Relaxed point defects in InAl3N4 (Pmn21)

Each is one defect in a periodic cell, named by the atoms that it adds and removes. Nearby atoms may have rearranged, and its site needn't be the most stable one. Unless it was free, the lattice is the bulk crystal's, which may come from another functional.

One Al vacancy (Al23In8N32, charge -2, atomic moments summing to 0.7 μB), loosely relaxed in r2SCAN:
63
Lattice="6.4174 5.5467 -5.1781 6.4174 -5.5467 -5.1781 -6.4174 5.5467 -5.1781" pbc="T T T"
N 6.418 4.659 -13.345
Al 4.814 3.664 -12.948
Al 8.018 3.67 -12.932
In 3.201 6.43 -12.921
N 1.754 3.857 -11.163
N 6.479 1.161 -11.055
N 4.683 3.612 -11.054
N 1.758 9.148 -11.05
N 8.177 3.624 -11.044
N 9.59 0.883 -10.759
N 3.501 0.712 -10.74
N 3.221 6.426 -10.739
Al 4.854 1.863 -10.351
In 6.422 4.62 -10.362
In 0.052 10.256 -10.367
Al 8.043 1.883 -10.334
Al 3.214 4.533 -10.335
In 0.015 4.576 -10.348
Al 1.6 7.406 -10.345
N 3.206 -1.176 -8.454
N 9.643 -1.124 -8.474
N -1.495 1.921 -8.459
N 4.989 1.956 -8.457
N -1.49 7.468 -8.462
N 1.459 7.472 -8.461
N 7.889 1.925 -8.442
N 3.218 4.424 -8.434
N 6.388 -0.866 -8.21
N 1.427 1.953 -8.216
N -0.011 4.682 -8.158
N 6.432 4.659 -8.19
In 3.188 0.917 -7.969
Al 4.817 -1.876 -7.754
Al 8.007 -1.868 -7.794
Al -1.612 3.672 -7.766
Al 8.03 3.681 -7.758
In 3.221 6.464 -7.766
Al -0.016 6.551 -7.762
Al -0.028 0.986 -7.746
Al 6.413 0.99 -7.739
Al 1.599 3.695 -7.73
Al 4.832 3.681 -7.736
In -3.249 6.48 -7.618
N 6.192 -4.493 -5.955
N 4.657 -1.921 -5.866
N -1.719 3.539 -5.895
N 4.691 3.622 -5.858
N -0.007 1.093 -5.839
N 6.408 1.116 -5.848
N 1.736 3.654 -5.835
N 3.212 0.886 -5.651
Al 4.777 -3.677 -5.168
Al 3.213 -0.95 -5.177
Al -1.594 1.844 -5.166
Al 1.623 1.869 -5.209
Al 4.791 1.864 -5.178
Al -3.158 4.5 -5.178
Al 3.223 4.566 -5.173
In -0.044 4.671 -5.217
N 3.205 -1.105 -3.28
N -1.468 1.938 -3.299
N 1.472 1.922 -3.301
Al -0.002 0.999 -2.585
